Relaxed point defects in SrY2O4 (Pnma)

Each is one defect in a periodic cell, named by the atoms that it adds and removes. Nearby atoms may have rearranged, and its site needn't be the most stable one. Unless it was free, the lattice is the bulk crystal's, which may come from another functional.

Zn in place of one Y atom (O48Sr12Y23Zn, charge -1), relaxed in r2SCAN:
84
Lattice="10.0724 0 0 0 10.2278 0 0 0 11.9203" pbc="T T T"
O 1.255 2.56 0.243
O 1.266 5.97 0.212
O 1.256 9.37 0.243
O 4.283 2.575 0.92
O 4.281 5.968 0.923
O 4.278 9.361 0.92
Y 9.301 2.549 1.343
Y 5.809 4.258 1.339
Y 9.297 5.966 1.298
Y 5.804 7.677 1.34
Y 9.3 9.385 1.34
Y 5.77 0.853 1.357
Sr 2.491 4.26 1.79
Sr 2.487 7.677 1.791
Sr 2.418 0.86 1.981
O 7.161 2.549 2.076
O 7.166 5.97 2.06
O 7.161 9.381 2.078
O 9.933 4.272 2.544
O 9.937 7.662 2.544
O 9.932 0.85 2.675
O 4.828 0.852 3.38
O 4.899 4.266 3.4
O 4.884 7.675 3.398
O 2.156 2.605 3.836
O 2.122 5.968 3.878
O 2.121 9.368 3.878
Sr 7.621 0.859 4.19
Sr 7.505 4.274 4.185
Sr 7.503 7.665 4.184
Zn 0.628 0.777 4.614
Y 0.758 4.185 4.603
Y 4.233 5.968 4.649
Y 0.759 7.715 4.608
Y 4.232 2.551 4.658
Y 4.228 9.387 4.663
O 9.216 2.641 5.024
O 9.298 5.967 5.029
O 9.228 9.297 5.02
O 6.29 2.563 5.741
O 6.287 5.968 5.738
O 6.287 9.37 5.737
O 3.825 0.854 6.242
O 3.773 4.263 6.22
O 3.77 7.671 6.22
O 0.751 0.845 6.678
O 0.761 4.255 6.873
O 0.76 7.669 6.874
Y 9.311 2.543 7.239
Y 9.31 9.378 7.246
Y 5.834 0.853 7.276
Y 5.82 4.257 7.282
Y 9.303 5.961 7.267
Y 5.818 7.674 7.282
Sr 2.525 2.534 7.701
Sr 2.538 5.964 7.739
Sr 2.526 9.397 7.702
O 7.976 0.848 8.033
O 7.958 4.255 8.043
O 7.957 7.673 8.043
O 5.227 2.557 8.564
O 5.201 5.966 8.553
O 5.226 9.376 8.562
O 0.199 2.53 9.307
O 0.163 5.965 9.33
O 0.197 9.401 9.306
O 2.922 0.853 9.813
O 2.915 4.259 9.832
O 2.915 7.673 9.832
Sr 7.596 2.553 10.127
Sr 7.583 5.966 10.12
Sr 7.593 9.38 10.131
Y 0.811 0.851 10.631
Y 4.265 2.555 10.586
Y 0.781 4.253 10.59
Y 4.261 5.965 10.588
Y 0.78 7.679 10.588
Y 4.263 9.38 10.586
O 5.799 0.853 11.013
O 5.801 4.266 11.002
O 5.798 7.668 11.003
O 8.836 0.852 11.696
O 8.814 4.247 11.667
O 8.814 7.683 11.666

Zn in place of one Y atom (O48Sr12Y23Zn, charge +1), loosely relaxed in r2SCAN:
84
Lattice="10.0724 0 0 0 10.2278 0 0 0 11.9203" pbc="T T T"
O 1.261 2.577 0.233
O 1.247 5.977 0.217
O 1.253 9.371 0.2
O 4.29 2.583 0.933
O 4.284 5.976 0.93
O 4.26 9.387 0.947
Y 9.293 2.544 1.322
Y 5.821 4.269 1.332
Y 9.302 5.951 1.333
Y 9.277 9.36 1.285
Y 5.777 0.857 1.368
Y 5.787 7.683 1.356
Sr 2.538 4.284 1.754
Sr 2.468 7.707 1.773
Sr 2.45 0.917 1.919
O 7.166 2.548 2.077
O 7.172 5.988 2.077
O 7.163 9.38 2.089
O 9.91 0.841 2.594
O 9.942 7.668 2.555
O 9.788 4.204 2.701
O 4.894 0.85 3.428
O 4.998 4.296 3.435
O 4.876 7.693 3.42
O 2.293 2.732 3.704
O 2.118 5.915 3.897
O 2.104 9.342 3.869
Sr 7.48 4.348 4.131
Sr 7.55 0.807 4.183
Sr 7.497 7.671 4.171
Zn 0.584 0.311 4.308
Y 4.27 2.576 4.639
Y 0.883 4.154 4.615
Y 0.759 7.588 4.622
Y 4.252 5.98 4.656
Y 4.222 9.397 4.684
O 9.315 5.922 5.043
O 9.252 9.266 5.02
O 9.676 2.05 5.326
O 6.3 5.984 5.744
O 6.304 9.395 5.748
O 6.459 2.591 5.753
O 3.761 4.254 6.22
O 3.768 7.674 6.232
O 3.783 0.874 6.267
O 0.532 1.241 6.28
O 0.693 4.255 6.865
O 0.737 7.693 6.868
Y 5.818 0.867 7.304
Y 5.807 4.284 7.295
Y 9.299 5.992 7.278
Y 5.812 7.682 7.286
Y 9.233 9.352 7.257
Y 9.178 2.663 7.453
Sr 2.542 2.587 7.718
Sr 2.529 5.957 7.757
Sr 2.601 9.317 7.789
O 7.963 7.723 8.046
O 7.966 0.854 8.095
O 7.92 4.335 8.13
O 5.204 2.577 8.558
O 5.194 5.984 8.552
O 5.194 9.384 8.563
O 0.305 9.454 9.184
O 0.226 2.537 9.291
O 0.174 5.97 9.319
O 2.92 0.867 9.811
O 2.906 4.276 9.827
O 2.911 7.685 9.821
Sr 7.534 9.395 10.145
Sr 7.519 2.555 10.232
Sr 7.577 5.98 10.156
Y 0.817 0.856 10.631
Y 4.236 2.569 10.594
Y 0.785 4.275 10.609
Y 4.265 5.985 10.59
Y 0.773 7.691 10.564
Y 4.247 9.394 10.624
O 5.779 0.862 11.023
O 5.79 4.274 11.007
O 5.78 7.695 11.019
O 8.823 0.847 11.668
O 8.814 4.253 11.7
O 8.821 7.681 11.656

Zn in place of one Y atom (O48Sr12Y23Zn, atomic moments summing to 0.9 μB), loosely relaxed in r2SCAN:
84
Lattice="10.0724 0 0 0 10.2278 0 0 0 11.9203" pbc="T T T"
O 1.255 2.563 0.248
O 1.261 5.973 0.214
O 1.255 9.362 0.232
O 4.296 2.588 0.922
O 4.284 5.972 0.921
O 4.261 9.375 0.925
Y 9.298 2.552 1.334
Y 5.831 4.267 1.332
Y 9.299 5.967 1.31
Y 5.791 7.687 1.345
Y 9.293 9.366 1.317
Y 5.763 0.857 1.351
Sr 2.524 4.27 1.752
Sr 2.474 7.675 1.763
Sr 2.418 0.891 1.994
O 7.168 2.546 2.079
O 7.171 5.991 2.071
O 7.16 9.382 2.076
O 9.964 7.672 2.548
O 9.862 4.258 2.602
O 9.944 0.831 2.671
O 4.843 0.849 3.394
O 4.99 4.292 3.42
O 4.834 7.707 3.393
O 2.26 2.74 3.735
O 2.123 5.994 3.882
O 2.027 9.518 4.033
Sr 7.537 0.82 4.17
Sr 7.524 4.281 4.153
Sr 7.491 7.661 4.184
Zn 0.506 0.675 4.613
Y 4.266 2.579 4.642
Y 0.831 4.195 4.585
Y 4.247 5.978 4.643
Y 0.752 7.688 4.625
Y 4.211 9.408 4.691
O 9.378 2.397 5.015
O 9.309 5.95 5.031
O 9.212 9.31 5.034
O 6.383 2.574 5.728
O 6.3 5.983 5.733
O 6.267 9.376 5.735
O 3.837 0.894 6.248
O 3.785 4.266 6.212
O 3.761 7.674 6.221
O 0.735 0.818 6.701
O 0.741 4.227 6.846
O 0.741 7.657 6.878
Y 5.836 0.859 7.292
Y 9.3 2.536 7.285
Y 5.833 4.269 7.276
Y 9.3 5.942 7.272
Y 5.809 7.676 7.286
Y 9.266 9.334 7.273
Sr 2.563 2.553 7.711
Sr 2.539 5.961 7.74
Sr 2.529 9.379 7.708
O 7.964 4.243 8.047
O 7.976 0.839 8.056
O 7.946 7.657 8.056
O 5.202 5.966 8.546
O 5.222 2.57 8.553
O 5.224 9.382 8.564
O 0.206 2.521 9.299
O 0.158 5.954 9.329
O 0.217 9.409 9.285
O 2.923 0.861 9.807
O 2.914 4.261 9.838
O 2.913 7.674 9.825
Sr 7.585 2.557 10.145
Sr 7.583 5.973 10.131
Sr 7.565 9.385 10.144
Y 0.822 0.849 10.641
Y 4.271 2.56 10.587
Y 0.783 4.252 10.592
Y 4.267 5.97 10.582
Y 0.78 7.673 10.578
Y 4.251 9.386 10.589
O 5.798 0.855 11.013
O 5.807 4.273 10.997
O 5.791 7.678 11.009
O 8.84 0.85 11.705
O 8.817 4.245 11.689
O 8.817 7.682 11.668

Zn in place of one Y atom (O48Sr12Y23Zn, charge +3), loosely relaxed in r2SCAN:
84
Lattice="10.0724 0 0 0 10.2278 0 0 0 11.9203" pbc="T T T"
O 1.041 0.583 0.009
O 8.259 0.881 0.054
O 1.287 5.991 0.151
O 1.331 9.424 0.334
O 4.168 2.588 0.894
O 4.286 5.995 0.938
O 4.308 9.4 0.92
Y 5.91 0.851 1.3
Y 5.786 4.298 1.348
Y 9.36 5.98 1.304
Y 5.835 7.675 1.342
Y 9.122 2.55 1.384
Y 9.204 9.421 1.357
Sr 2.663 0.836 1.947
Sr 2.575 4.375 1.906
Sr 2.558 7.675 1.851
O 7.203 5.955 2.035
O 7.135 2.628 2.192
O 7.155 9.351 2.182
O 0.015 4.222 2.472
O 9.991 7.704 2.528
O 9.913 0.895 2.59
O 4.903 0.877 3.357
O 4.84 4.305 3.37
O 4.873 7.677 3.374
O 2.162 2.571 3.898
O 2.152 5.988 3.88
O 2.165 9.404 3.893
Sr 7.51 0.871 4.238
Sr 7.503 4.299 4.214
Sr 7.531 7.691 4.186
Y 0.784 0.877 4.631
Y 0.779 4.275 4.627
Y 0.783 7.7 4.616
Y 4.293 2.581 4.653
Y 4.274 5.999 4.68
Y 4.304 9.395 4.653
O 9.322 2.595 5.032
O 9.332 5.973 4.991
O 9.331 9.401 5.019
O 6.316 2.594 5.748
O 6.327 5.991 5.756
O 6.324 9.393 5.752
O 3.798 0.878 6.187
O 3.79 4.29 6.207
O 3.787 7.696 6.2
O 0.748 0.883 6.89
O 0.745 4.287 6.904
O 0.734 7.692 6.872
Y 9.261 5.998 7.245
Y 5.818 0.876 7.292
Y 9.293 2.581 7.284
Y 5.828 4.294 7.305
Y 5.822 7.694 7.301
Y 9.276 9.397 7.267
Sr 2.574 2.593 7.696
Sr 2.548 6.006 7.707
Sr 2.56 9.393 7.688
O 7.947 0.882 8.042
O 7.965 4.285 8.078
O 7.947 7.697 8.061
O 5.177 2.585 8.533
O 5.166 9.401 8.545
O 5.164 5.991 8.568
O 0.129 6.036 9.304
O 0.128 9.45 9.335
O 0.146 2.53 9.404
O 2.886 0.885 9.729
Zn 0.916 0.868 9.924
O 2.871 4.246 9.887
O 2.876 7.716 9.859
Sr 7.606 2.564 10.128
Sr 7.53 6.006 10.134
Sr 7.591 9.417 10.122
Y 0.728 4.383 10.46
Y 0.74 7.726 10.541
Y 4.278 2.588 10.559
Y 4.214 5.991 10.606
Y 4.259 9.378 10.578
O 5.756 0.876 10.959
O 5.793 4.279 11.014
O 5.777 7.693 11.005
O 8.916 4.18 11.686
O 8.841 7.734 11.687

Zn in place of one Y atom (O48Sr12Y23Zn, charge +2, atomic moments summing to 0.9 μB), loosely relaxed in r2SCAN:
84
Lattice="10.0724 0 0 0 10.2278 0 0 0 11.9203" pbc="T T T"
O 8.315 0.871 0.016
O 1.291 5.991 0.163
O 1.299 9.474 0.341
O 4.137 2.592 0.89
O 4.282 5.998 0.931
O 4.285 9.403 0.914
Y 5.873 0.847 1.312
Y 5.778 4.299 1.344
Y 9.356 5.977 1.302
Y 5.819 7.676 1.339
Y 9.131 2.545 1.392
Y 9.198 9.41 1.375
Sr 2.63 0.841 1.943
Sr 2.573 4.382 1.909
Sr 2.549 7.678 1.853
O 7.202 5.956 2.032
O 7.131 2.616 2.167
O 7.144 9.361 2.172
O 0.018 4.216 2.462
O 9.986 7.7 2.528
O 9.895 0.89 2.596
O 4.883 0.881 3.356
O 4.847 4.3 3.373
O 4.869 7.678 3.374
O 2.151 2.571 3.891
O 2.148 5.993 3.885
O 2.153 9.399 3.894
Sr 7.517 0.87 4.234
Sr 7.502 4.292 4.209
Sr 7.523 7.686 4.19
Y 0.773 0.876 4.638
Y 0.781 4.271 4.63
Y 0.78 7.699 4.622
Y 4.281 2.582 4.662
Y 4.273 5.996 4.681
Y 4.294 9.395 4.657
O 9.325 2.599 5.04
O 9.33 5.97 4.989
O 9.327 9.39 5.028
O 6.317 2.591 5.735
O 6.334 5.989 5.746
O 6.324 9.39 5.741
O 3.795 0.874 6.189
O 3.789 4.293 6.21
O 3.789 7.695 6.208
O 0.754 0.883 6.896
O 0.753 4.291 6.902
O 0.744 7.687 6.874
Y 9.267 5.994 7.245
Y 5.822 0.877 7.287
Y 9.305 2.578 7.294
Y 5.83 4.29 7.295
Y 5.824 7.693 7.299
Y 9.286 9.397 7.277
Sr 2.582 2.587 7.709
Sr 2.556 6.006 7.715
Sr 2.568 9.398 7.703
O 7.953 0.882 8.042
O 7.97 4.287 8.074
O 7.954 7.69 8.061
O 5.2 2.587 8.531
O 5.201 9.4 8.548
O 5.181 5.986 8.567
O 0.138 6.037 9.306
O 0.129 9.44 9.346
O 0.142 2.54 9.421
O 2.888 0.887 9.752
Zn 0.911 0.868 9.896
O 2.88 4.251 9.884
O 2.887 7.717 9.861
Sr 7.607 2.574 10.111
Sr 7.539 5.999 10.135
Sr 7.592 9.404 10.108
Y 4.288 2.579 10.549
Y 0.734 4.381 10.453
Y 0.752 7.728 10.54
Y 4.229 5.992 10.599
Y 4.266 9.399 10.565
O 5.771 0.883 10.988
O 5.808 4.275 11.018
O 5.79 7.695 11.004
O 8.926 4.181 11.689
O 8.852 7.736 11.691
O 0.964 0.602 11.915
